Relaxed structures: Pnma MoO3(100) on F-43m CdSe(110)

6 cells of MoO3(100) on 3 of CdSe(110), with [001] along [1-1-2]; the film is strained by −4.1% and −4.3% in the plane and +5.4% along its normal. The learned potential PET-MAD placed the film on the substrate, for up to three pairs of terminations. DFT then relaxed up to 6 Å on each side of the interface, with the rest of the substrate held and the rest of the film rigid, and the same atoms of each slab alone.

The strained slab of Pnma MoO3(100) alone (36 Mo and 108 O atoms), relaxed in r2SCAN+rVV10:
144
Lattice="4.3211 6.1109 0 -8.6421 6.1109 0 0 0 34.56" pbc="T T F"
O 0.977 2.208 6.826
O -1.777 4.464 6.809
O 3.303 5.512 6.817
O 0.017 6.913 6.849
O -2.52 9.409 6.816
O -4.987 5.997 6.852
O -3.045 2.674 8.341
Mo -2.018 4.099 8.418
Mo 1.096 2.409 8.476
Mo 3.312 5.473 8.482
Mo -4.941 6.084 8.516
Mo 0.121 7.07 8.504
O -3.611 7.653 8.536
Mo -2.704 9.162 8.454
O 1.972 3.936 8.639
O 0.115 0.664 8.902
O -6.026 4.767 8.982
O -0.841 5.689 9.04
O -0.528 3.15 9.112
O -3.364 5.217 9.139
O 1.788 6.425 9.123
O -6.079 7.479 9.101
O -1.098 8.394 9.124
O -4.159 10.219 9.063
O 1.011 2.265 11.029
O 3.122 5.201 11.04
O -4.739 6.332 11.04
O -2.696 9.227 11.047
O -2.011 4.084 11.083
O 0.338 7.397 11.055
O -1.387 1.687 11.42
O -4.491 3.873 11.407
O 0.578 4.876 11.37
O -7.242 5.821 11.364
O -2.111 6.771 11.376
O -5.109 8.903 11.436
Mo -0.352 3.403 11.689
Mo -3.207 5.423 11.688
Mo 1.842 6.446 11.691
Mo -6.099 7.477 11.691
Mo -1.063 8.496 11.69
Mo -3.934 10.512 11.691
O -0.389 3.319 13.356
O -3.269 5.356 13.356
O 1.772 6.375 13.356
O -6.15 7.393 13.356
O -1.109 8.412 13.356
O -3.989 10.449 13.356
O -0.029 0.778 14.023
O -2.91 2.815 14.023
O 2.131 3.833 14.023
O -5.791 4.852 14.023
O -0.75 5.87 14.023
O -3.63 7.907 14.023
Mo 0.005 0.85 15.698
Mo -2.876 2.888 15.698
Mo 2.165 3.906 15.698
Mo -5.757 4.925 15.698
Mo -0.716 5.943 15.698
Mo -3.596 7.98 15.698
O 0.976 2.292 15.997
O -1.905 4.329 15.997
O 3.136 5.348 15.997
O -4.786 6.366 15.997
O 0.256 7.385 15.997
O -2.625 9.422 15.997
O -1.587 1.677 16.331
O -4.468 3.714 16.331
O 0.573 4.732 16.331
O -7.349 5.751 16.331
O -2.308 6.769 16.331
O -5.188 8.806 16.331
O -0.128 0.679 18.217
O -3.009 2.716 18.217
O 2.033 3.735 18.217
O -5.889 4.753 18.217
O -0.848 5.772 18.217
O -3.729 7.809 18.217
O -0.538 3.126 18.549
O -3.419 5.163 18.549
O 1.622 6.181 18.549
O -6.3 7.2 18.549
O -1.258 8.218 18.549
O -4.139 10.255 18.549
Mo -1.714 1.503 18.852
Mo -4.595 3.54 18.852
Mo 0.447 4.559 18.852
Mo -7.476 5.577 18.852
Mo -2.434 6.596 18.852
Mo -5.315 8.633 18.852
O -1.673 1.577 20.52
O -4.553 3.614 20.52
O 0.488 4.632 20.52
O -7.434 5.651 20.52
O -2.393 6.669 20.52
O -5.273 8.706 20.52
O 0.847 2.083 21.212
O -2.033 4.12 21.212
O 3.008 5.139 21.212
O -4.914 6.157 21.212
O 0.127 7.176 21.212
O -2.754 9.213 21.212
Mo 0.8 2.02 22.88
Mo -2.081 4.056 22.88
Mo 2.961 5.075 22.88
Mo -4.961 6.093 22.88
Mo 0.08 7.112 22.88
Mo -2.801 9.149 22.88
O -0.206 0.607 23.197
O -3.086 2.644 23.197
O 1.955 3.662 23.197
O -5.967 4.68 23.197
O -0.926 5.699 23.197
O -3.807 7.736 23.197
O -0.509 3.228 23.521
O -3.389 5.265 23.521
O 1.652 6.283 23.521
O -6.27 7.302 23.521
O -1.229 8.32 23.521
O -4.109 10.357 23.521
O 0.89 2.15 25.533
O -1.991 4.187 25.533
O 3.051 5.205 25.533
O -4.871 6.224 25.533
O 0.17 7.242 25.533
O -2.711 9.279 25.533
O -1.574 1.723 25.856
O -4.455 3.76 25.856
O 0.586 4.778 25.856
O -7.336 5.797 25.856
O -2.295 6.815 25.856
O -5.175 8.852 25.856
Mo -0.416 3.356 26.173
Mo -3.296 5.393 26.173
Mo 1.745 6.411 26.173
Mo -6.177 7.43 26.173
Mo -1.136 8.448 26.173
Mo -4.017 10.485 26.173
O -0.458 3.294 27.835
O -3.339 5.331 27.835
O 1.703 6.349 27.835
O -6.219 7.368 27.835
O -1.178 8.386 27.835
O -4.059 10.423 27.835
